Relaxed point defects in Hf5Ge4 (Pnma)

Each is one defect in a periodic cell, named by the atoms that it adds and removes. Nearby atoms may have rearranged, and its site needn't be the most stable one. Unless it was free, the lattice is the bulk crystal's, which may come from another functional.

One interstitial Br atom (BrGe32Hf40), relaxed in r2SCAN with the lattice free:
73
Lattice="7.0348 -0.0464 7.0935 -6.8384 -13.4508 -0.1066 13.7343 26.7602 -14.0305" pbc="T T T"
Hf 10.475 18.757 -12.864
Hf 11.385 21.644 -11.806
Ge 8.915 16.941 -11.471
Ge 13.493 23.39 -11.41
Ge 9.139 12.803 -10.906
Hf 11.563 16.742 -10.51
Ge 11.697 19.502 -10.307
Hf 6.92 12.056 -9.44
Hf 9.279 15.04 -9.373
Hf 13.774 21.279 -9.292
Hf 10.377 12.026 -8.368
Ge 8.289 9.949 -8.154
Hf 12.658 15.047 -8.211
Hf 12.795 18.403 -8.169
Ge 10.622 16.761 -7.765
Ge 8.252 13.882 -7.257
Ge 15.237 19.501 -7.241
Hf 5.736 9.954 -7.12
Hf 15.073 16.702 -6.96
Ge 5.568 7.166 -6.854
Ge 12.558 12.755 -6.839
Ge 10.191 9.881 -6.326
Hf 8.015 8.248 -5.914
Ge 12.512 16.709 -5.925
Hf 3.552 5.367 -5.806
Hf 8.187 11.609 -5.842
Hf 10.423 14.635 -5.728
Hf 7.051 5.361 -4.787
Hf 4.491 8.333 -4.72
Hf 11.522 11.596 -4.717
Hf 13.962 14.636 -4.664
Ge 2.173 3.294 -4.541
Ge 6.612 10.007 -4.344
Ge 2.267 -0.647 -3.79
Ge 9.117 7.144 -3.775
Hf 9.25 9.898 -3.567
Hf 4.692 3.253 -3.487
Ge 4.825 6.117 -3.281
Ge 11.765 13.842 -3.288
Ge 7.317 3.264 -2.677
Ge 11.916 9.707 -2.614
Hf -0.051 -1.28 -2.333
Hf 2.346 1.591 -2.304
Hf 9.428 5 -2.273
Hf 6.857 7.933 -2.285
Hf 10.512 11.576 -1.497
Ge 1.377 -3.421 -1.151
Hf 5.943 4.997 -1.161
Hf 10.326 7.921 -1.217
Hf 5.91 1.526 -1.13
Ge 3.77 3.435 -0.764
Br 3.663 0.291 -0.432
Ge 8.332 6.106 -0.179
Hf -1.149 -3.352 -0.109
Ge 0.894 0.685 -0.148
Ge -1.259 -6.214 0.118
Ge 6.192 -0.84 0.123
Hf 8.224 3.236 0.053
Ge 3.283 -3.434 0.741
Hf 1.137 -5.107 1.104
Hf 1.146 -1.67 1.077
Ge 5.681 3.276 1.099
Hf 3.363 1.671 1.615
Hf 0.216 -8.06 2.219
Hf 4.735 -1.678 2.26
Hf 7.121 1.149 2.285
Ge 2.249 -6.219 3.212
Hf 2.372 -3.37 3.452
Ge 4.822 0.535 3.774
Ge 0.463 -10.111 4.289
Ge 4.901 -3.387 4.475
Hf 2.57 -8.42 4.646
Hf 3.523 -5.47 5.739
